Relaxed structures: amorphous Hf74Y15Si11 oxide

A learned potential made each cell by melting and quenching, and DFT then relaxed it at 0 K.

A cell of the glass, with its volume free (Hf25O67Si4Y6), relaxed in r2SCAN+rVV10:
102
Lattice="10.7786 0 0 0 10.7786 0 0 0 10.7786" pbc="T T T"
Hf 1.507 9.961 0.121
O 7.783 4.576 0.312
O 3.279 0.223 0.489
O 9.682 6.112 0.671
O 4.382 6.716 1.079
Si 0.02 7.234 1.055
Hf 4.29 2.096 1.209
O 7.348 10.061 1.226
Y 9.222 0.267 1.297
O 0.661 0.614 1.286
O 6.217 2.94 1.329
Hf 9.613 4.021 1.267
Hf 5.779 5.042 1.28
O 3.907 4.082 1.675
O 1.276 6.403 1.783
O 6.905 6.829 1.827
Hf 6.111 8.666 1.854
O 1.71 8.923 1.928
O 10.016 8.378 1.974
O 8.873 2.292 2.176
Hf 3.007 7.386 2.44
O 0.522 3.454 2.508
O 5.244 0.98 2.763
O 2.81 2.087 2.801
O 4.332 8.929 2.799
Hf 0.923 1.395 3.015
Hf 2.441 4.21 3.093
O 9.058 4.85 3.145
O 6.144 4.635 3.279
Y 6.909 2.385 3.39
O 10.136 0.06 3.595
O 3.593 5.85 3.563
Hf 0.37 9.011 3.554
Y 8.026 6.634 3.756
O 7.081 8.762 3.832
Hf 3.868 10.722 3.845
O 1.872 10.575 3.857
O 1.033 5.086 4.393
Hf 10.174 3.91 4.487
O 10.04 7.475 4.469
O 1.911 7.881 4.537
O 0.605 2.319 4.921
O 3.273 3.786 4.948
Hf 5.035 4.895 4.962
Si 7.343 9.542 5.234
O 6.806 0.308 5.261
O 3.92 1.315 5.327
O 8.645 2.699 5.324
O 6.025 2.998 5.421
O 4.342 9.618 5.419
O 7.179 5.521 5.548
O 4.978 6.842 5.489
O 8.945 9.634 5.61
Hf 0.531 6.507 5.737
Y 9.847 0.826 5.924
Hf 3.457 8.017 6.116
Hf 2.389 2.401 6.174
O 10.036 4.816 6.297
O 1.436 0.619 6.445
O 6.969 8.598 6.534
Hf 5.483 1.195 6.623
Hf 7.517 3.837 6.674
O 2.195 6.438 6.89
O 5.395 4.829 7.173
Hf 6.222 6.733 7.238
O 10.666 7.658 7.283
O 2.093 8.957 7.399
O 8.244 6.661 7.646
Hf 8.932 8.635 7.576
Si 1.319 10.331 7.627
O 3.83 2.144 7.651
O 1.583 3.561 7.655
O 10.493 10.158 7.681
O 6.637 2.391 7.897
O 4.555 7.764 7.855
O 9.906 1.896 8.009
O 8.229 10.624 8.115
O 5.171 10.699 8.153
Hf 10.522 3.907 8.483
O 8.313 4.206 8.601
Y 3.659 4.163 8.739
Hf 1.4 7.216 8.756
O 1.85 0.199 9.012
Si 9.395 0.669 8.99
O 10.638 5.819 9.019
Hf 3.775 0.857 9.356
O 6.322 6.574 9.386
O 2.87 6.031 9.483
O 8.419 8.321 9.539
Hf 8.381 6.267 9.658
Y 6.78 10.257 9.78
Hf 6.91 2.971 9.946
Hf 4.391 7.428 9.868
O 2.756 8.589 9.887
O 8.303 1.352 10.129
O 5.381 4.269 10.098
O 10.241 10.608 10.109
O 3.259 2.596 10.218
O 5.559 1.336 10.336
O 10.478 3.411 10.391
O 0.451 8.036 10.473
O 5.399 8.92 10.753

A cell of the glass, with its volume free (Hf26O66Si4Y4), relaxed in r2SCAN+rVV10:
100
Lattice="10.8086 0 0 0 10.8086 0 0 0 10.8086" pbc="T T T"
O 6.094 10.248 0.092
O 6.263 4.237 0.522
O 2.956 5.718 0.516
O 1.706 2.993 0.632
O 10.585 6.266 0.609
O 3.021 0.593 0.769
Hf 10.578 3.978 0.794
O 0.578 10.726 0.864
O 8.254 0.559 1.406
O 5.507 1.47 1.467
Hf 9.734 7.829 1.628
O 7.701 8.792 1.641
O 8.861 4.069 1.684
O 10.433 2.035 1.764
O 4.917 8.584 1.766
Hf 1.59 1.286 1.975
Hf 6.491 7.132 1.971
Hf 6.314 10.432 2.1
Hf 5.62 3.317 2.245
O 8.423 6.533 2.388
O 2.102 7.757 2.374
O 0.75 4.739 2.545
Hf 2.512 5.832 2.53
O 3.716 4.09 2.633
O 6.27 5.319 3.023
Hf 8.833 1.479 3.135
O 10.423 8.76 3.192
O 7.221 2.828 3.322
Hf 3.511 8.81 3.32
O 1.888 10.315 3.311
Hf 8.302 4.726 3.452
O 4.155 6.787 3.544
O 4.764 10.477 3.504
O 1.867 2.501 3.707
O 7.37 0.065 3.915
O 6.562 8.008 3.857
O 10.34 0.445 3.958
Si 0.42 9.924 3.967
O 4.653 2.531 4.058
Si 3.224 3.389 4.16
O 9.508 3.082 4.289
Hf 0.431 4.007 4.457
O 2.399 4.95 4.505
O 9.929 5.587 4.521
Hf 5.647 6.364 4.918
Hf 5.262 0.868 5.072
O 7.2 5.023 5.364
O 3.27 8.619 5.394
Hf 7.526 9.105 5.376
O 0.679 9.409 5.506
O 3.089 3.217 5.845
O 9.093 7.961 5.961
O 3.635 0.542 6.119
O 1.395 6.931 6.192
Si 1.853 8.512 6.208
O 6.077 10.229 6.242
O 6.342 7.649 6.301
O 6.319 2.133 6.39
O 4.545 5.57 6.37
Hf 10.115 6.349 6.423
O 0.549 4.524 6.51
O 8.53 10.506 6.588
Hf 2.649 5.143 6.78
Hf 7.269 3.804 6.932
O 0.497 1.945 7.13
Hf 2.439 1.773 7.203
O 8.97 4.966 7.487
Y 4.307 9.477 7.538
O 8.566 2.436 7.588
O 2.024 9.155 7.676
Hf 7.247 0.762 7.767
Y 9.826 9.421 7.92
Hf 10.304 3.33 8.115
O 2.615 3.572 8.133
O 10.492 7.271 8.243
Y 6.502 6.731 8.313
O 5.468 0.235 8.466
O 7.865 8.341 8.519
O 6.286 4.458 8.608
O 4.681 7.604 8.557
O 2.47 5.952 8.745
O 2.866 1.034 8.98
O 0.148 0.018 9.178
O 8.361 10.785 9.342
O 6.627 2.065 9.6
O 0.51 4.568 9.64
Hf 0.824 6.712 9.706
O 3.826 9.737 9.828
Si 5.995 3.495 9.932
O 9.888 2.594 10.017
O 4.389 3.076 10.112
Hf 2.634 4.119 10.063
Hf 1.87 10.311 10.082
Hf 4.72 0.832 10.261
Hf 7.599 9.069 10.328
O 1.745 8.299 10.417
Y 3.977 7.738 10.548
O 6.419 7.26 10.691
O 9.585 8.87 10.725
Hf 9.739 0.727 10.751

A cell of the glass, with its volume free (Hf25O65Si3Y6), relaxed in r2SCAN+rVV10:
99
Lattice="10.7848 0 0 0 10.7848 0 0 0 10.7848" pbc="T T T"
O 5.36 0.734 0.103
O 10.193 4.508 0.089
Hf 4.34 7.835 0.142
O 8.597 9.525 0.373
O 0.303 7.659 0.725
O 3.368 6.077 0.824
O 6.101 4.841 0.875
Hf 2.245 2.12 1.016
O 4.168 2.872 1.019
Y 1.2 5.636 0.977
Hf 1.636 9.224 1.027
Hf 9.736 2.672 1.194
Hf 7.128 6.762 1.409
O 3.686 9.252 1.396
O 6.719 10.358 1.858
O 1.629 0.296 1.997
Hf 5.448 1.206 2.025
O 6.836 2.656 2.047
O 5.253 7.32 2.017
O 0.867 3.376 2.108
O 9.404 0.935 2.232
Hf 8.771 9.822 2.322
Si 6.285 4.134 2.388
O 8.106 7.88 2.602
O 2.03 8.058 2.774
O 9.153 3.412 2.996
O 0.411 6.111 2.961
O 3.644 1.592 3.083
O 7.061 5.42 3.078
Hf 4.058 8.22 3.306
O 10.384 8.736 3.292
O 5.091 4.007 3.493
Si 0.71 7.594 3.625
Hf 10.633 4.39 3.879
Hf 2.088 0.476 4.033
O 4.341 10.039 4.081
O 6.149 1.254 4.249
O 8.068 10.115 4.217
O 3.702 6.521 4.348
Y 8.805 1.607 4.442
O 6.011 7.923 4.49
O 0.341 1.323 4.64
Hf 5.552 5.779 4.774
O 9.434 5.758 4.803
Y 8.528 7.751 4.777
O 1.489 4.054 4.945
Hf 6.193 10.029 4.884
Hf 4.55 2.434 4.961
O 1.938 9.595 4.979
O 0.951 7.233 5.196
O 2.771 1.682 5.588
O 9.855 3.357 5.662
O 6.864 4.383 5.665
O 4.238 4.227 5.812
O 9.823 9.126 5.929
Y 2.544 5.682 6.045
Hf 0.965 2.53 6.243
Hf 8.646 4.947 6.459
O 8.473 0.928 6.569
Hf 0.946 8.925 6.587
O 5.147 6.167 6.74
O 7.908 6.797 6.697
O 6.742 9.425 6.671
O 5.291 2.08 6.826
Hf 5.641 4.156 7.444
O 2.271 7.534 7.449
Hf 8.671 9.777 7.412
O 1.343 10.779 7.411
O 1.768 4.037 7.497
O 7.66 3.59 7.89
O 10.714 2.321 8.122
Y 6.162 7.546 8.138
O 9.716 4.995 8.296
O 10.495 8.541 8.267
Hf 8.403 1.781 8.414
Y 4.595 1.026 8.847
O 9.501 0.16 8.884
O 6.911 0.591 8.897
O 7.916 8.711 8.944
O 4.622 3.351 9.009
O 6.476 5.439 9.006
Si 2.417 7.099 9.001
Hf 0.721 0.573 9.211
Hf 0.637 4.017 9.158
O 3.959 6.507 9.205
O 5.012 9.358 9.32
O 1.267 6.049 9.424
Hf 8.294 4.769 9.705
O 2.611 0.997 10.026
O 2.456 8.365 10.048
Hf 9.752 8.279 10.082
O 8.426 2.792 10.327
Hf 6.689 9.975 10.419
O 2.229 3.883 10.521
Hf 4.241 4.479 10.618
O 0.302 9.956 10.553
O 0.401 2.057 10.671
O 8.559 6.542 10.7
O 6.323 7.871 10.682

A cell of the glass, with its volume free (Hf25O64Si4Y4), relaxed in r2SCAN+rVV10:
97
Lattice="10.8398 0 0 0 10.8398 0 0 0 10.8398" pbc="T T T"
O 1.091 6.128 0.209
Hf 1.182 10.779 0.246
O 5.975 6.743 0.433
Hf 9.289 1.875 0.535
O 1.271 3.033 0.518
Hf 4.841 8.722 0.504
O 6.531 9.615 0.681
O 8.442 6.968 0.994
O 7.601 1.323 1.358
O 4.684 2.201 1.423
O 2.358 1.104 1.55
Y 10.383 7.582 1.544
O 10.68 0.806 1.62
Hf 2.726 5.576 1.585
O 3.586 7.41 1.567
Si 7.06 6.926 1.724
O 3.88 9.919 1.765
O 0.961 9.45 1.924
Y 6.2 3.672 2.164
O 9.14 9.388 2.245
Hf 7.361 10.368 2.273
O 9.781 2.987 2.351
Hf 1.068 2.475 2.515
O 1.318 4.472 2.703
O 4.159 4.692 2.803
O 7.006 5.677 2.763
O 1.405 6.966 2.83
O 6.746 8.13 2.825
Hf 3.968 0.894 2.94
Hf 2.591 8.673 2.966
Hf 10.41 10.475 3.37
O 9.682 6.618 3.495
O 5.874 0.097 3.564
O 2.798 2.466 3.686
O 7.312 2.758 3.863
O 8.566 0.46 3.986
O 0.201 1.449 4.128
O 3.066 10.363 4.101
Hf 0.515 5.647 4.176
Hf 9.321 2.577 4.255
Hf 7.908 7.005 4.308
O 3.391 7.807 4.644
O 0.596 9.305 4.622
Hf 3.74 4.007 4.708
O 4.744 1.694 5.066
O 10.306 4.138 5.068
O 5.648 4.395 5.137
O 2.307 5.288 5.121
Hf 6.848 1.302 5.21
O 8.799 8.578 5.226
Y 4.592 9.529 5.432
O 8.028 5.574 5.617
O 0.515 6.766 5.946
O 6.452 7.56 6.015
O 8.597 1.917 6.236
O 6.517 10.386 6.192
Hf 10.614 8.645 6.287
Hf 2.67 6.986 6.401
Hf 6.211 5.529 6.615
Si 4.385 1.797 6.705
O 3.588 3.199 6.805
O 4.175 5.691 6.752
Hf 7.668 8.997 6.924
O 3.696 0.397 7.127
Y 9.522 4.859 7.064
O 3.772 8.558 7.119
O 5.959 1.951 7.186
O 9.526 10.207 7.203
O 9.206 7.492 7.571
O 1.313 8.631 7.638
O 7.407 4.219 7.741
Hf 9.526 1.247 8.046
O 10.416 3.032 8.074
O 2.446 6.27 8.434
Hf 3.611 4.597 8.538
Hf 2.959 9.838 8.499
O 10.706 5.678 8.702
O 5.492 5.573 8.85
O 7.543 8.791 8.91
Hf 6.638 2.883 8.955
O 2.129 3.389 9.039
Si 8.682 7.664 9.16
O 8.037 1.534 9.317
O 4.681 2.814 9.313
O 7.918 6.252 9.424
Hf 0.968 7.262 9.384
O 4.435 9.218 9.551
O 2.619 0.681 9.81
Hf 0.36 4.05 9.763
O 10.499 0.753 9.898
O 9.989 8.049 10.038
Si 6.551 5.691 10.079
O 1.735 9.062 10.126
O 9.454 3.617 10.55
O 6.7 4.201 10.722
Hf 3.221 2.454 10.757
O 3.513 4.64 10.818

A cell of the glass, with its volume free (Hf25O67Si4Y6), relaxed in r2SCAN+rVV10:
102
Lattice="10.9578 0 0 0 10.9578 0 0 0 10.9578" pbc="T T T"
O 10.375 8.049 0.03
O 1.567 9.732 0.053
O 1.626 2.839 0.227
Y 3.931 9.447 0.239
O 9.457 5.57 0.508
Hf 9.616 1.276 0.638
Hf 5.552 4.744 0.559
O 3.51 0.616 0.663
Si 8.982 4.088 0.797
Hf 7.339 10.213 0.921
O 9.341 10.254 1.091
O 7.602 8.16 1.392
O 0.508 0.904 1.492
O 7.498 4.212 1.486
Y 2.835 6.528 1.585
O 10.042 3.199 1.705
O 5.229 3.109 1.911
Y 0.194 9.391 1.943
O 5.652 10.146 2.014
O 5.173 6.105 2.093
O 8.096 1.157 2.213
O 2.469 4.505 2.177
Hf 1.188 2.97 2.278
O 3.843 8.387 2.319
Hf 4.453 1.081 2.395
O 1.024 7.371 2.61
Hf 5.894 7.956 2.704
Hf 7.096 2.948 3.075
O 2.901 2.176 3.245
O 6.004 1.299 3.645
Y 4.084 4.441 3.742
O 0.373 1.734 3.844
O 0.504 4.352 3.786
O 9.844 9.617 3.781
O 3.736 10.797 3.832
O 7.455 7.053 3.874
O 1.423 10.033 3.925
O 8.621 4.461 3.967
Hf 8.563 0.153 4.076
O 3.012 6.443 4.131
Hf 0.922 6.329 4.35
Hf 3.04 8.615 4.352
O 6.13 3.963 4.486
O 7.19 9.771 4.474
O 8.362 2.217 4.633
Si 8.463 5.96 4.577
O 5.218 8.139 4.585
Hf 2.058 0.847 4.717
O 9.934 6.569 4.714
Hf 10.268 3.154 4.81
O 1.244 8.033 5.393
Y 5.395 10.926 5.368
O 3.336 3.77 5.64
Hf 10.768 9.536 5.6
O 9.688 0.402 5.702
Hf 6.92 8.013 5.775
O 7.642 5.871 6.03
O 3.633 9.441 6.046
O 1.006 2.627 6.144
Hf 7.443 3.47 6.125
O 6.109 1.896 6.194
O 3.537 1.079 6.314
O 1.148 10.901 6.349
O 8.896 8.418 6.376
O 9.556 4.037 6.485
O 1.126 5.249 6.463
Si 2.004 3.875 6.557
O 6.497 9.744 6.941
Hf 4.577 2.563 7.267
O 5.951 4.164 7.363
O 5.996 7.24 7.589
Hf 2.752 10.33 7.63
O 8.261 2.25 7.737
Y 10.661 1.268 7.771
Si 9.391 8.561 7.948
O 10.177 9.947 7.858
O 2.853 3.699 7.995
Hf 10.483 5.218 7.975
O 10.438 7.344 8.25
O 1.685 8.835 8.193
Hf 6.736 5.585 8.581
Hf 5.993 8.951 8.637
O 2.021 0.944 8.733
O 0.297 3.55 8.688
O 5.301 1.657 8.833
O 8.647 5.532 8.821
O 4.192 9.69 8.915
O 8.164 8.413 9.048
Hf 7.178 2.17 9.337
O 1.018 5.844 9.562
Hf 2.032 4.177 9.78
Hf 1.086 7.936 9.783
O 10.628 0.935 9.933
O 6.372 3.953 9.873
O 6.527 6.408 10.432
O 7.711 0.649 10.49
O 8.779 2.99 10.568
O 6.103 9.345 10.57
Hf 1.614 0.779 10.674
O 3.739 4.859 10.704
O 2.859 7.567 10.67
Hf 8.577 7.224 10.825

A cell of the glass, with its volume free (Hf26O66Si4Y4), relaxed in r2SCAN+rVV10:
100
Lattice="10.6314 0 0 0 10.6314 0 0 0 10.6314" pbc="T T T"
O 2.325 4.667 0.099
O 7.27 6.483 0.068
Hf 0.033 8.567 0.142
Y 3.341 9.271 0.089
O 8.441 4.266 0.415
O 0.739 2.174 0.548
O 5.528 8.683 0.677
O 4.903 5.16 0.888
O 1.965 7.894 1.042
O 8.591 8.59 0.969
O 6.263 2.967 1.136
Hf 9.038 6.055 1.114
O 4.351 0.36 1.242
Si 3.477 4.513 1.24
O 6.864 0.496 1.257
O 9.007 1.783 1.409
O 3.383 2.828 1.387
O 0.091 10.179 1.56
O 0.089 5.083 2.032
O 10.313 7.462 2.037
Hf 5.756 9.807 2.321
Hf 0.105 1.507 2.425
Hf 7.285 2.091 2.533
O 2.96 5.243 2.604
Hf 1.513 6.788 2.771
Hf 3.644 1.368 2.853
Hf 9.566 9.128 2.908
O 8.283 5.387 3.012
O 3.939 9.787 3.341
O 7.615 9.891 3.412
O 1.886 0.701 3.525
O 5.627 1.175 3.46
O 1.01 3.017 3.593
O 9.108 2.536 3.663
O 5.918 8.188 3.707
O 6.402 3.646 3.812
Hf 10.146 4.461 3.845
O 0.82 8.535 3.864
O 10.015 0.202 4.089
O 3.75 2.853 4.259
Si 7.337 4.905 4.258
O 3.11 7.209 4.313
Y 4.266 5.205 4.462
O 0.611 5.969 4.468
O 8.775 7.974 4.487
Si 7.307 8.631 4.467
O 6.414 6.05 4.92
Hf 4.359 8.78 5.03
Hf 1.16 10.088 4.994
O 8.451 4.419 5.326
Hf 5.424 2.019 5.466
Hf 1.931 2.99 5.499
Hf 9.372 1.737 5.578
O 4.84 0.026 5.74
O 7.345 1.54 5.669
O 10.623 3.552 5.845
O 2.717 4.756 5.942
O 6.891 8.822 6
Y 1.546 7.018 6.126
O 2.665 9.298 6.135
O 0.692 1.053 6.217
O 5.418 4.151 6.246
O 3.414 2.151 6.633
O 4.582 7.212 6.575
O 0.13 8.881 6.628
O 8.536 6.483 6.776
O 8.917 10.592 6.887
Hf 6.534 6.14 7.075
Hf 8.711 8.455 7.079
Hf 9.317 4.596 7.292
O 8.894 2.58 7.394
O 0.291 5.808 7.418
Y 3.697 0.166 7.637
O 5.579 1.819 7.613
Hf 4.261 3.692 7.801
Hf 7.523 1.165 7.926
Si 4.049 7.153 8.147
Hf 0.14 10.538 8.166
O 7.365 4.777 8.307
O 2.491 6.746 8.266
O 6.969 7.764 8.271
O 2.34 3.778 8.444
O 1.571 1.213 8.612
O 4.925 5.796 8.568
O 4.183 8.635 8.782
O 9.307 8.843 9.019
O 10.327 4.006 9.113
Hf 1.154 5.425 9.199
O 9.416 0.835 9.265
O 6.589 10.469 9.266
O 1.312 9.427 9.494
O 7.366 2.401 9.592
O 3.778 0.896 9.681
O 4.814 3.262 9.663
Hf 2.368 2.429 9.999
Hf 7.18 8.534 10.104
Hf 9.389 2.58 10.237
O 10.425 6.57 10.244
Hf 6.49 4.555 10.323
Hf 5.695 1.399 10.432
